Relaxed surfaces of K2Ba5Nb8O26 (Immm)

Miller indices refer to the conventional cell with roughly a = 4.0 Å, b = 7.9 Å, c = 39.3 Å. A slab's termination, or an adsorbate's site, needn't be the most stable one. Unless it was free, the lattice is the bulk crystal's, which may come from another functional.

A (101) slab (15 Ba, 6 K, 24 Nb and 78 O atoms), relaxed in r2SCAN with the first 43 atoms held:
123
Lattice="7.9674 0 0 -3.9837 19.4254 0 0 0 27.6936" pbc="T T F"
O -1.9 19.017 11.865
O 1.9 19.017 11.865
Nb 1.942 1.599 12.072
O 3.984 1.593 12.071
Nb 6.026 1.599 12.072
O 0 1.656 12.077
O 2.004 3.526 12.27
O 5.963 3.526 12.27
O 0 5.693 12.494
O 3.984 5.772 12.502
Nb 1.988 6.117 12.538
Nb 5.979 6.117 12.538
O 1.877 7.854 12.717
O 6.091 7.854 12.717
K 3.984 9.64 12.901
O -2.004 12.677 13.214
O 2.004 12.677 13.214
Ba 0 14.6 13.412
Ba 3.984 14.586 13.411
O -1.948 16.79 13.638
O 1.948 16.79 13.638
Ba 0 18.812 13.847
O 2.036 1.409 14.055
O 5.931 1.409 14.055
Ba 0 3.612 14.283
Ba 3.984 3.599 14.281
O 1.979 5.522 14.48
O 5.988 5.522 14.48
K 0 8.559 14.793
O -2.107 10.345 14.977
O 2.107 10.345 14.977
Nb -1.996 12.081 15.156
Nb 1.996 12.081 15.156
O 0 12.426 15.192
O 3.984 12.506 15.2
O -1.98 14.673 15.423
O 1.98 14.673 15.423
O 3.984 16.543 15.616
Nb -2.042 16.6 15.622
O 0 16.606 15.623
Nb 2.042 16.6 15.622
O -1.9 18.608 15.829
O 1.9 18.608 15.829
O 5.241 1.099 7.242
O 2.737 1.068 7.276
O 0.008 2.072 7.561
O 2.266 4.101 8.037
O 5.741 4.11 8.036
Nb 1.805 2.282 8.095
Nb 6.177 2.286 8.091
O 0.017 5.827 8.411
O 1.899 7.957 8.371
O 6.092 7.961 8.364
O 3.996 6.125 8.493
Nb 1.964 6.23 8.61
Nb 5.953 6.238 8.612
K 3.985 9.786 9.045
O -2.033 13.213 9.385
O 2.032 13.213 9.385
Ba -0.001 14.862 9.5
Ba 3.983 14.931 9.471
Ba 0.001 19.032 9.491
O -1.794 17.09 9.642
O 1.796 17.089 9.641
O 2.031 1.919 9.939
O 5.934 1.914 9.935
Ba 3.983 3.982 10.419
Ba -0.003 4.018 10.486
O 1.966 5.882 10.473
O 6.006 5.887 10.474
K -0.002 9.168 10.54
O -2.168 10.714 10.865
O 2.168 10.714 10.865
Nb -2.013 12.478 11.102
Nb 2.012 12.478 11.102
O 0 12.781 11.255
O 3.983 12.94 11.303
O -1.957 15.056 11.49
O 1.957 15.056 11.49
O 3.984 16.909 11.52
Nb -2.018 16.992 11.492
Nb 2.016 16.992 11.492
O 0 17.021 11.69
O 3.983 1.178 16.004
Nb 1.967 1.207 16.202
Nb 6.002 1.207 16.202
O 0 1.29 16.173
O 2.026 3.143 16.204
O 5.94 3.142 16.204
O 0 5.259 16.391
O 3.984 5.417 16.439
Nb 1.971 5.721 16.592
Nb 5.997 5.721 16.592
O 1.816 7.485 16.829
O 6.152 7.485 16.828
K 3.985 9.031 17.154
O -2.023 12.312 17.22
O 2.017 12.317 17.221
Ba 3.986 14.181 17.208
Ba 0 14.216 17.274
O -1.95 16.285 17.759
O 1.953 16.28 17.754
O 2.188 1.109 18.052
O 5.778 1.109 18.052
Ba 0.001 3.268 18.223
Ba 3.984 3.337 18.194
Ba -0.001 18.592 18.203
O 1.951 4.986 18.309
O 6.017 4.986 18.309
K -0.002 8.413 18.649
Nb -1.969 11.961 19.081
Nb 2.019 11.969 19.083
O -0.012 12.073 19.201
O 2.084 10.242 19.323
O 5.859 10.238 19.33
O 3.967 12.372 19.282
Nb -2.193 15.913 19.602
Nb 2.178 15.917 19.599
O -1.758 14.088 19.658
O 1.718 14.097 19.656
O 3.975 16.127 20.133
O 1.246 17.131 20.418
O -1.258 17.1 20.451
